Relaxed crystal structures

V3NiPt2 (P4/mmm), relaxed in r2SCAN:
{"group": "P4/mmm", "cell": {"a": 2.676, "c": 11.289}, "sites": [["Ni", "1a", 0, 0, 0], ["V", "2h", 0.5, 0.5, 0.1531], ["Pt", "2g", 0, 0, 0.3279], ["V", "1d", 0.5, 0.5, 0.5]]}

V2Ni3Pt3 (R-3m), relaxed in r2SCAN:
{"group": "R-3m", "cell": {"a": 5.344, "c": 12.771}, "sites": [["V", "3a", 0, 0, 0], ["V", "3b", 0, 0, 0.5], ["Pt", "9e", 0.5, 0, 0], ["Ni", "9d", 0.5, 0, 0.5]]}

V2Pt (I4/mmm), relaxed in r2SCAN:
{"group": "I4/mmm", "cell": {"a": 2.662, "c": 11.933}, "sites": [["Pt", "2a", 0, 0, 0], ["V", "4e", 0, 0, 0.3349]]}

V3Ni5Pt4 (I4/mmm), relaxed in r2SCAN:
{"group": "I4/mmm", "cell": {"a": 3.753, "c": 21.573}, "sites": [["V", "2a", 0, 0, 0], ["Ni", "2b", 0, 0, 0.5], ["Pt", "8g", 0, 0.5, 0.0885], ["V", "4e", 0, 0, 0.3253], ["Ni", "4e", 0, 0, 0.1751], ["Ni", "4d", 0, 0.5, 0.25]]}

V3Ni5Pt4 (I-4m2), relaxed in r2SCAN:
{"group": "I-4m2", "cell": {"a": 3.705, "c": 22.161}, "sites": [["V", "2a", 0, 0, 0], ["Ni", "2b", 0, 0, 0.5], ["Pt", "4f", 0, 0.5, 0.0812], ["Ni", "4f", 0, 0.5, 0.9185], ["V", "4e", 0, 0, 0.336], ["Ni", "4e", 0, 0, 0.1634], ["Pt", "2c", 0, 0.5, 0.25], ["Pt", "2d", 0, 0.5, 0.75]]}

V3Co3Ni2Pt4 (I-4m2), relaxed in r2SCAN:
{"group": "I-4m2", "cell": {"a": 3.698, "c": 22.55}, "sites": [["V", "2a", 0, 0, 0], ["Co", "2b", 0, 0, 0.5], ["Pt", "4f", 0, 0.5, 0.0819], ["Ni", "4f", 0, 0.5, 0.9177], ["V", "4e", 0, 0, 0.3355], ["Co", "4e", 0, 0, 0.1642], ["Pt", "2c", 0, 0.5, 0.25], ["Pt", "2d", 0, 0.5, 0.75]]}

V3Ni3Pt4Be2 (I-4m2), relaxed in r2SCAN:
{"group": "I-4m2", "cell": {"a": 3.663, "c": 22.625}, "sites": [["V", "2a", 0, 0, 0], ["Ni", "2b", 0, 0, 0.5], ["Pt", "4f", 0, 0.5, 0.0814], ["Be", "4f", 0, 0.5, 0.9167], ["V", "4e", 0, 0, 0.334], ["Ni", "4e", 0, 0, 0.1622], ["Pt", "2c", 0, 0.5, 0.25], ["Pt", "2d", 0, 0.5, 0.75]]}

V3Co2Ni3Pt4 (I-4m2), relaxed in r2SCAN:
{"group": "I-4m2", "cell": {"a": 3.704, "c": 22.377}, "sites": [["V", "2a", 0, 0, 0], ["Ni", "2b", 0, 0, 0.5], ["Pt", "4f", 0, 0.5, 0.0813], ["Ni", "4f", 0, 0.5, 0.9178], ["V", "4e", 0, 0, 0.3371], ["Co", "4e", 0, 0, 0.1642], ["Pt", "2c", 0, 0.5, 0.25], ["Pt", "2d", 0, 0.5, 0.75]]}
